Relaxed structures: Pnma NiSi(011) on C2/m NbSb2(001)

4 cells of NiSi(011) on 7 of NbSb2(001), with [100] along [100]; the film is strained by +0.4% and −1.3% in the plane and +0.3% along its normal. The learned potential PET-MAD placed the film on the substrate, for up to three pairs of terminations. DFT then relaxed up to 6 Å on each side of the interface, with the rest of the substrate held and the rest of the film rigid, and the same atoms of each slab alone.

The interface (28 Nb, 80 Ni, 56 Sb and 80 Si atoms), relaxed in r2SCAN+rVV10:
244
Lattice="0 10.2621 0 -12.8024 5.131 0 0 0 40.32" pbc="T T F"
Sb -10.976 5.703 6.519
Sb -7.318 5.703 6.519
Sb -3.66 5.703 6.519
Sb -0.002 5.703 6.519
Sb -9.147 10.834 6.519
Sb -5.489 10.834 6.519
Sb -1.831 10.834 6.519
Sb -3.659 2.742 7.231
Sb -0.001 2.742 7.231
Sb -9.145 7.873 7.231
Sb -5.487 7.873 7.231
Sb -1.83 7.873 7.231
Sb -10.974 13.004 7.231
Sb -7.317 13.004 7.231
Nb -1.828 1.734 9.209
Nb -10.973 6.865 9.209
Nb -7.315 6.865 9.209
Nb -3.657 6.865 9.209
Nb 0.001 6.865 9.209
Nb -9.144 11.996 9.209
Nb -5.486 11.996 9.209
Sb -9.144 4.655 9.76
Sb -5.486 4.656 9.76
Sb -1.828 4.655 9.76
Sb -10.973 9.787 9.76
Sb -7.315 9.787 9.76
Sb -3.657 9.787 9.76
Sb 0.001 9.787 9.76
Sb -3.658 2.377 11.391
Sb 0 2.377 11.391
Sb -9.145 7.508 11.391
Sb -5.487 7.508 11.391
Sb -1.829 7.508 11.391
Sb -10.973 12.639 11.391
Sb -7.316 12.639 11.391
Nb -10.973 5.307 11.97
Nb -7.316 5.307 11.97
Nb -3.658 5.307 11.97
Nb 0 5.307 11.97
Nb -9.145 10.438 11.97
Nb -5.487 10.438 11.97
Nb -1.829 10.438 11.97
Sb -9.145 4.411 13.955
Sb -5.487 4.411 13.955
Sb -1.829 4.411 13.955
Sb -10.973 9.542 13.955
Sb -7.316 9.542 13.955
Sb -3.658 9.542 13.955
Sb 0 9.542 13.955
Sb -1.829 1.656 14.469
Sb -10.973 6.787 14.469
Sb -7.316 6.787 14.469
Sb -3.658 6.787 14.469
Sb 0 6.787 14.469
Sb -9.145 11.918 14.469
Sb -5.487 11.918 14.469
Nb -9.142 5.881 16.449
Nb -5.466 5.885 16.45
Nb -10.973 10.997 16.44
Nb -7.325 10.99 16.432
Nb 0 0.733 16.46
Nb -1.816 5.867 16.457
Nb -3.658 11.01 16.46
Sb -7.305 3.681 17.032
Sb -10.983 13.968 16.996
Sb -3.591 3.7 17.055
Sb -12.775 8.823 17.173
Sb -1.86 8.815 17.151
Sb -9.138 8.862 17.18
Sb -5.528 8.86 17.168
Sb -10.953 6.464 18.543
Sb -7.315 6.478 18.479
Sb -12.767 11.715 18.532
Sb -5.505 11.746 18.526
Sb -9.171 11.787 18.502
Sb -1.843 1.373 18.553
Sb -3.627 6.521 18.552
Nb -5.432 4.371 19.185
Nb -9.171 4.306 19.256
Nb -12.722 14.626 19.292
Nb -1.79 4.415 19.403
Nb -10.906 9.65 19.44
Nb -3.783 9.565 19.39
Nb -7.396 9.855 19.521
Si -4.148 2.756 20.72
Si -7.449 12.219 20.663
Si -10.797 13.01 20.668
Si -1.028 1.891 20.882
Si -7.517 6.94 20.912
Si -1.138 6.886 20.86
Si -10.723 7.591 20.901
Si -4.331 7.608 20.896
Ni -9.455 11.18 21.421
Ni -12.615 8.758 21.487
Ni -6.208 3.524 21.604
Ni -9.442 5.934 21.641
Ni -3.035 5.915 21.644
Ni -6.203 8.662 21.562
Ni -3.045 11.209 21.555
Ni -8.829 8.611 21.719
Ni -12.696 13.716 21.743
Ni -2.424 8.555 21.774
Ni -11.971 11.274 21.828
Ni -5.579 11.259 21.788
Ni -12.047 6.027 21.905
Ni -5.621 6.04 21.863
Ni -8.846 13.667 21.857
Ni -2.364 3.438 21.958
Si -7.527 10.31 22.472
Si -7.539 5.084 22.616
Si -10.708 9.589 22.566
Si -4.31 9.566 22.569
Si -1.192 10.258 22.568
Si -10.755 4.34 22.654
Si -4.349 4.356 22.667
Si -1.069 5.13 22.652
Si -12.289 7.716 23.539
Si -9.11 12.048 23.536
Si -2.694 1.837 23.625
Si -5.886 2.486 23.581
Si -9.063 6.998 23.589
Si -2.67 6.965 23.596
Si -5.864 7.688 23.587
Si -12.261 12.729 23.679
Ni -1.375 8.645 24.336
Ni -7.813 3.481 24.363
Ni -1.404 3.513 24.414
Ni -10.99 6.008 24.36
Ni -4.601 5.99 24.385
Ni -7.79 8.668 24.353
Ni -10.987 11.078 24.411
Ni -4.584 11.099 24.376
Ni -0.802 0.945 24.676
Ni -7.214 6.082 24.713
Ni -10.422 8.562 24.686
Ni -3.998 8.559 24.703
Ni -7.232 11.188 24.667
Ni -10.398 13.678 24.737
Ni -4.038 3.422 24.757
Ni -0.83 6.056 24.778
Si -5.96 4.381 25.501
Si -9.129 5.119 25.503
Si -2.758 5.112 25.524
Si -12.338 9.49 25.514
Si -5.931 9.518 25.496
Si -9.123 10.237 25.511
Si -2.709 10.234 25.505
Si -12.321 14.661 25.503
Si -4.362 1.815 26.454
Si -1.159 2.547 26.457
Si -10.763 6.946 26.454
Si -4.362 6.946 26.454
Si -7.56 7.679 26.457
Si -1.159 7.678 26.457
Si -10.763 12.077 26.454
Si -7.56 12.81 26.457
Ni -3.086 3.502 27.245
Ni -12.684 5.987 27.241
Ni -6.283 5.987 27.241
Ni -9.487 8.633 27.245
Ni -3.086 8.633 27.245
Ni -12.684 11.118 27.241
Ni -6.283 11.118 27.241
Ni -9.487 13.764 27.245
Ni -5.698 3.427 27.596
Ni -8.902 6.073 27.598
Ni -2.501 6.073 27.598
Ni -12.099 8.558 27.596
Ni -5.698 8.558 27.596
Ni -8.902 11.204 27.598
Ni -2.501 11.204 27.598
Ni -12.099 13.689 27.596
Si -7.622 4.382 28.382
Si -1.221 4.382 28.382
Si -10.827 5.116 28.385
Si -4.425 5.116 28.385
Si -7.622 9.514 28.382
Si -1.221 9.514 28.382
Si -10.827 10.247 28.385
Si -4.425 10.247 28.385
Si -2.835 2.545 29.31
Si -12.435 6.953 29.309
Si -6.034 6.953 29.309
Si -9.236 7.676 29.31
Si -2.835 7.676 29.31
Si -12.435 12.084 29.309
Si -6.034 12.084 29.309
Si -9.236 12.807 29.31
Ni -1.548 0.873 30.099
Ni -4.747 3.493 30.101
Ni -7.949 6.004 30.099
Ni -1.548 6.004 30.099
Ni -11.148 8.623 30.101
Ni -4.747 8.623 30.101
Ni -7.949 11.135 30.099
Ni -11.148 13.755 30.101
Ni -7.368 3.41 30.431
Ni -0.966 3.41 30.431
Ni -10.569 6.084 30.435
Ni -4.167 6.084 30.435
Ni -7.368 8.541 30.431
Ni -0.966 8.541 30.431
Ni -10.569 11.215 30.435
Ni -4.167 11.215 30.435
Si -9.283 4.402 31.18
Si -2.882 4.402 31.18
Si -12.488 5.095 31.176
Si -6.087 5.095 31.176
Si -9.283 9.533 31.18
Si -2.882 9.533 31.18
Si -12.488 10.226 31.176
Si -6.087 10.226 31.176
Si -1.158 1.834 32.226
Si -4.357 2.534 32.228
Si -7.559 6.965 32.226
Si -1.158 6.965 32.226
Si -10.759 7.665 32.228
Si -4.357 7.665 32.228
Si -7.559 12.096 32.226
Si -10.759 12.796 32.228
Ni -6.276 3.54 32.914
Ni -9.475 5.96 32.918
Ni -3.074 5.96 32.918
Ni -12.677 8.671 32.914
Ni -6.276 8.671 32.914
Ni -9.475 11.091 32.918
Ni -3.074 11.091 32.918
Ni -12.677 13.803 32.914
Ni -2.438 3.463 33.169
Ni -12.038 6.034 33.162
Ni -5.637 6.034 33.162
Ni -8.839 8.594 33.169
Ni -2.438 8.594 33.169
Ni -12.038 11.165 33.162
Ni -5.637 11.165 33.162
Ni -8.839 13.725 33.169
Si -10.774 4.34 33.904
Si -4.373 4.34 33.904
Si -7.572 5.16 33.899
Si -1.171 5.16 33.899
Si -10.774 9.472 33.904
Si -4.373 9.472 33.904
Si -7.572 10.291 33.899
Si -1.171 10.291 33.899

The strained slab of Pnma NiSi(011) alone (80 Ni and 80 Si atoms), relaxed in r2SCAN+rVV10:
160
Lattice="0 10.2621 0 -12.8024 5.131 0 0 0 26.88" pbc="T T F"
Si -1.183 1.77 6.867
Si -4.388 2.58 6.863
Si -7.584 6.901 6.867
Si -1.183 6.901 6.867
Si -10.789 7.711 6.863
Si -4.388 7.711 6.863
Si -7.584 12.032 6.867
Si -10.789 12.842 6.863
Ni -6.312 3.455 7.669
Ni -9.514 6.026 7.665
Ni -3.113 6.026 7.666
Ni -12.713 8.586 7.669
Ni -6.312 8.586 7.669
Ni -9.514 11.157 7.666
Ni -3.113 11.157 7.666
Ni -12.713 13.717 7.669
Ni -2.47 3.387 7.901
Ni -12.072 6.091 7.905
Ni -5.67 6.091 7.905
Ni -8.871 8.518 7.901
Ni -2.47 8.518 7.901
Ni -12.072 11.222 7.905
Ni -5.67 11.222 7.906
Ni -8.871 13.649 7.901
Si -10.787 4.381 8.6
Si -4.385 4.381 8.6
Si -7.589 5.098 8.597
Si -1.188 5.098 8.597
Si -10.787 9.512 8.6
Si -4.385 9.512 8.6
Si -7.589 10.229 8.597
Si -1.188 10.229 8.597
Si -2.667 1.839 9.634
Si -5.865 2.509 9.635
Si -9.068 6.97 9.634
Si -2.667 6.97 9.634
Si -12.267 7.64 9.635
Si -5.866 7.64 9.635
Si -9.068 12.101 9.634
Si -12.267 12.771 9.635
Ni -7.777 3.506 10.408
Ni -1.375 3.506 10.408
Ni -10.977 5.973 10.408
Ni -4.576 5.973 10.408
Ni -7.777 8.637 10.408
Ni -1.375 8.637 10.408
Ni -10.977 11.104 10.408
Ni -4.576 11.104 10.408
Ni -0.802 0.923 10.736
Ni -4.002 3.425 10.738
Ni -7.203 6.054 10.736
Ni -0.802 6.054 10.736
Ni -10.403 8.556 10.738
Ni -4.002 8.556 10.738
Ni -7.203 11.185 10.736
Ni -10.403 13.687 10.738
Si -5.916 4.378 11.528
Si -9.117 5.101 11.53
Si -2.716 5.101 11.53
Si -12.317 9.509 11.528
Si -5.916 9.509 11.528
Si -9.117 10.232 11.53
Si -2.716 10.232 11.53
Si -12.317 14.64 11.528
Si -4.32 1.808 12.475
Si -1.118 2.54 12.478
Si -10.722 6.939 12.475
Si -4.32 6.939 12.475
Si -7.519 7.671 12.478
Si -1.118 7.671 12.478
Si -10.722 12.07 12.475
Si -7.519 12.802 12.478
Ni -3.044 3.494 13.266
Ni -12.643 5.98 13.262
Ni -6.242 5.98 13.262
Ni -9.445 8.625 13.266
Ni -3.044 8.625 13.266
Ni -12.643 11.111 13.262
Ni -6.242 11.111 13.262
Ni -9.445 13.756 13.266
Ni -5.657 3.419 13.617
Ni -8.861 6.065 13.619
Ni -2.46 6.065 13.619
Ni -12.058 8.55 13.617
Ni -5.657 8.55 13.617
Ni -8.861 11.196 13.619
Ni -2.46 11.196 13.619
Ni -12.058 13.681 13.617
Si -7.581 4.375 14.403
Si -1.18 4.375 14.403
Si -10.785 5.108 14.406
Si -4.384 5.108 14.406
Si -7.581 9.506 14.403
Si -1.18 9.506 14.403
Si -10.785 10.239 14.406
Si -4.384 10.239 14.406
Si -2.793 2.537 15.332
Si -12.394 6.945 15.33
Si -5.993 6.945 15.33
Si -9.195 7.668 15.332
Si -2.793 7.668 15.332
Si -12.394 12.076 15.33
Si -5.993 12.076 15.33
Si -9.195 12.799 15.332
Ni -1.507 0.866 16.12
Ni -4.706 3.485 16.122
Ni -7.908 5.997 16.12
Ni -1.507 5.997 16.12
Ni -11.107 8.616 16.122
Ni -4.706 8.616 16.122
Ni -7.908 11.128 16.12
Ni -11.107 13.747 16.122
Ni -7.326 3.402 16.452
Ni -0.925 3.402 16.452
Ni -10.527 6.076 16.456
Ni -4.126 6.076 16.456
Ni -7.326 8.533 16.452
Ni -0.925 8.533 16.452
Ni -10.527 11.207 16.456
Ni -4.126 11.207 16.456
Si -9.242 4.394 17.201
Si -2.84 4.394 17.201
Si -12.447 5.087 17.197
Si -6.045 5.087 17.197
Si -9.242 9.525 17.201
Si -2.84 9.525 17.201
Si -12.447 10.218 17.197
Si -6.045 10.218 17.197
Si -1.117 1.826 18.247
Si -4.316 2.526 18.25
Si -7.518 6.957 18.247
Si -1.117 6.957 18.247
Si -10.717 7.657 18.25
Si -4.316 7.657 18.25
Si -7.518 12.088 18.247
Si -10.717 12.788 18.25
Ni -6.234 3.533 18.935
Ni -9.434 5.952 18.939
Ni -3.033 5.952 18.939
Ni -12.636 8.664 18.935
Ni -6.234 8.664 18.935
Ni -9.434 11.083 18.939
Ni -3.033 11.083 18.939
Ni -12.636 13.795 18.935
Ni -2.397 3.455 19.191
Ni -11.997 6.026 19.183
Ni -5.596 6.026 19.183
Ni -8.798 8.586 19.191
Ni -2.397 8.586 19.191
Ni -11.997 11.157 19.183
Ni -5.596 11.157 19.183
Ni -8.798 13.717 19.191
Si -10.733 4.333 19.925
Si -4.332 4.333 19.925
Si -7.531 5.152 19.92
Si -1.13 5.152 19.92
Si -10.733 9.464 19.925
Si -4.332 9.464 19.925
Si -7.531 10.283 19.92
Si -1.13 10.283 19.92

The interface (28 Nb, 80 Ni, 56 Sb and 80 Si atoms), relaxed in r2SCAN+rVV10:
244
Lattice="0 10.2621 0 -12.8024 5.131 0 0 0 40.96" pbc="T T F"
Sb -3.664 2.691 6.613
Sb -0.006 2.691 6.613
Sb -9.151 7.822 6.613
Sb -5.493 7.822 6.613
Sb -1.835 7.822 6.613
Sb -10.98 12.953 6.613
Sb -7.322 12.953 6.613
Nb -1.83 1.778 8.503
Nb -10.975 6.909 8.503
Nb -7.317 6.909 8.503
Nb -3.659 6.909 8.503
Nb -0.002 6.909 8.503
Nb -9.146 12.04 8.503
Nb -5.488 12.04 8.503
Sb -9.144 4.676 8.973
Sb -5.486 4.676 8.973
Sb -1.829 4.676 8.973
Sb -10.973 9.807 8.973
Sb -7.315 9.807 8.973
Sb -3.658 9.807 8.973
Sb 0 9.807 8.973
Sb -3.659 2.406 10.674
Sb -0.001 2.406 10.674
Sb -9.146 7.537 10.674
Sb -5.488 7.537 10.674
Sb -1.83 7.537 10.674
Sb -10.975 12.668 10.674
Sb -7.317 12.668 10.674
Nb -10.974 5.311 11.224
Nb -7.317 5.311 11.224
Nb -3.659 5.311 11.224
Nb -0.001 5.311 11.224
Nb -9.146 10.442 11.224
Nb -5.488 10.442 11.224
Nb -1.83 10.442 11.224
Sb -9.145 4.411 13.205
Sb -5.487 4.411 13.205
Sb -1.829 4.411 13.205
Sb -10.973 9.542 13.205
Sb -7.316 9.542 13.205
Sb -3.658 9.542 13.205
Sb 0 9.542 13.205
Sb -1.829 1.656 13.719
Sb -10.973 6.787 13.719
Sb -7.316 6.787 13.719
Sb -3.658 6.787 13.719
Sb 0 6.787 13.719
Sb -9.145 11.918 13.719
Sb -5.487 11.918 13.719
Nb -0.026 0.735 15.704
Nb -9.155 5.863 15.747
Nb -5.489 5.893 15.679
Nb -1.829 5.894 15.696
Nb -10.97 11.042 15.704
Nb -7.341 11.011 15.707
Nb -3.681 11.007 15.707
Sb -3.632 3.687 16.202
Sb -12.796 8.812 16.25
Sb -7.352 3.684 16.294
Sb -9.168 8.808 16.26
Sb -5.506 8.82 16.298
Sb -1.875 8.823 16.304
Sb -10.999 13.982 16.354
Sb -1.863 1.429 17.844
Sb -3.667 6.549 17.834
Sb -0.015 6.579 17.834
Sb -5.524 11.657 17.836
Sb -11.045 6.517 17.885
Sb -7.302 6.535 17.852
Sb -9.135 11.713 17.922
Nb -5.386 4.341 18.369
Nb -1.782 4.354 18.428
Nb -10.985 9.54 18.43
Nb -7.426 9.449 18.479
Nb -3.78 9.481 18.6
Nb -0.244 9.482 18.601
Nb -9.003 4.36 18.691
Sb -7.02 3.038 20.13
Sb -3.524 3.052 20.079
Sb -2.023 7.883 20.146
Sb -9.291 8.071 20.072
Sb -12.742 8.326 20.1
Sb -5.681 8.232 20.214
Sb -11.119 13.409 20.277
Si -5.142 5.344 20.809
Si -11.06 10.8 20.933
Si -1.223 10.391 21.041
Si -1.571 5.22 21.132
Si -7.996 5.364 21.115
Si -7.732 10.296 21.077
Si -4.569 11.025 21.055
Si -10.997 6.041 21.321
Ni -3.276 9.393 21.921
Ni -0.093 6.883 22.044
Ni -0.128 1.81 22.119
Ni -9.783 4.318 22.128
Ni -6.499 6.816 22.091
Ni -6.51 11.96 22.077
Ni -3.498 4.394 22.186
Ni -9.697 9.442 22.165
Ni -2.716 1.652 22.273
Ni -9.138 6.899 22.405
Ni -2.675 6.874 22.388
Ni -12.428 9.528 22.42
Ni -5.884 9.483 22.445
Ni -9.167 11.84 22.368
Ni -12.283 14.646 22.402
Ni -6.097 4.315 22.6
Si -1.572 3.42 23.143
Si -1.4 8.558 23.117
Si -4.652 2.621 23.15
Si -7.985 3.292 23.151
Si -4.595 7.764 23.174
Si -11.066 7.872 23.226
Si -7.805 8.549 23.176
Si -11.029 12.88 23.173
Si -3.085 10.39 24.005
Si -9.467 5.301 24.126
Si -3.056 5.323 24.149
Si -12.641 5.956 24.133
Si -12.673 11.115 24.106
Si -6.252 11.082 24.143
Si -6.229 6.012 24.166
Si -9.459 10.383 24.165
Ni -1.778 1.782 24.904
Ni -4.949 4.276 24.93
Ni -1.759 6.966 24.931
Ni -11.401 9.429 24.95
Ni -4.96 9.403 24.924
Ni -11.354 14.54 24.931
Ni -8.179 6.949 24.958
Ni -8.177 12.047 24.966
Ni -7.563 4.346 25.177
Ni -1.199 4.369 25.244
Ni -1.208 9.506 25.223
Ni -10.804 6.86 25.304
Ni -4.382 6.863 25.321
Ni -7.584 9.496 25.279
Ni -10.802 11.982 25.286
Ni -4.387 11.962 25.268
Si -12.74 7.802 26.048
Si -9.49 13.68 26.047
Si -6.296 2.674 26.053
Si -3.103 3.393 26.053
Si -6.314 7.808 26.067
Si -9.519 8.551 26.066
Si -3.105 8.559 26.056
Si -12.719 12.956 26.05
Si -1.531 0.841 27.01
Si -11.135 5.239 27.007
Si -4.733 5.239 27.007
Si -7.932 5.972 27.01
Si -1.531 5.972 27.01
Si -11.135 10.37 27.007
Si -4.733 10.37 27.007
Si -7.932 11.103 27.01
Ni -3.457 1.795 27.797
Ni -6.655 4.28 27.793
Ni -0.254 4.28 27.793
Ni -9.858 6.926 27.797
Ni -3.457 6.926 27.797
Ni -6.655 9.412 27.793
Ni -0.254 9.412 27.793
Ni -9.858 12.057 27.797
Ni -12.471 6.851 28.148
Ni -6.07 6.851 28.148
Ni -12.471 11.982 28.148
Ni -6.07 11.982 28.148
Ni -9.274 4.366 28.151
Ni -2.873 4.366 28.151
Ni -9.274 9.497 28.151
Ni -2.873 9.497 28.151
Si -1.593 2.675 28.934
Si -4.797 3.409 28.937
Si -7.994 7.807 28.934
Si -1.593 7.807 28.934
Si -11.198 8.54 28.937
Si -4.797 8.54 28.937
Si -7.994 12.938 28.934
Si -11.198 13.671 28.937
Si -0.005 0.115 29.861
Si -6.406 5.246 29.861
Si -0.005 5.246 29.861
Si -9.608 5.969 29.863
Si -3.207 5.969 29.863
Si -6.406 10.377 29.861
Si -9.608 11.1 29.863
Si -3.207 11.1 29.863
Ni -8.321 4.298 30.651
Ni -1.92 4.298 30.651
Ni -11.52 6.917 30.653
Ni -5.119 6.917 30.653
Ni -8.321 9.429 30.651
Ni -1.92 9.429 30.651
Ni -11.52 12.048 30.653
Ni -5.119 12.048 30.653
Ni -1.338 1.703 30.984
Ni -4.539 4.377 30.987
Ni -7.74 6.834 30.984
Ni -1.338 6.834 30.984
Ni -10.94 9.508 30.987
Ni -4.539 9.508 30.987
Ni -7.74 11.965 30.984
Ni -10.94 14.639 30.987
Si -3.254 2.695 31.732
Si -6.458 3.388 31.728
Si -0.057 3.388 31.728
Si -9.655 7.826 31.732
Si -3.254 7.826 31.732
Si -6.458 8.519 31.728
Si -0.057 8.519 31.728
Si -9.655 12.957 31.732
Si -7.931 5.258 32.778
Si -1.53 5.258 32.778
Si -11.131 5.958 32.781
Si -4.729 5.958 32.781
Si -7.931 10.389 32.778
Si -1.53 10.389 32.778
Si -11.131 11.089 32.781
Si -4.729 11.089 32.781
Ni -0.246 1.834 33.466
Ni -9.847 4.253 33.471
Ni -3.446 4.253 33.471
Ni -6.647 6.965 33.466
Ni -0.246 6.965 33.466
Ni -9.847 9.384 33.471
Ni -3.446 9.384 33.471
Ni -6.647 12.096 33.466
Ni -2.81 1.756 33.722
Ni -6.009 4.327 33.714
Ni -9.211 6.887 33.722
Ni -2.81 6.887 33.722
Ni -12.41 9.458 33.714
Ni -6.009 9.458 33.714
Ni -9.211 12.018 33.722
Ni -12.41 14.589 33.714
Si -4.745 2.634 34.456
Si -7.944 3.453 34.451
Si -1.543 3.453 34.451
Si -11.146 7.765 34.456
Si -4.745 7.765 34.456
Si -7.944 8.584 34.451
Si -1.543 8.584 34.451
Si -11.146 12.896 34.456
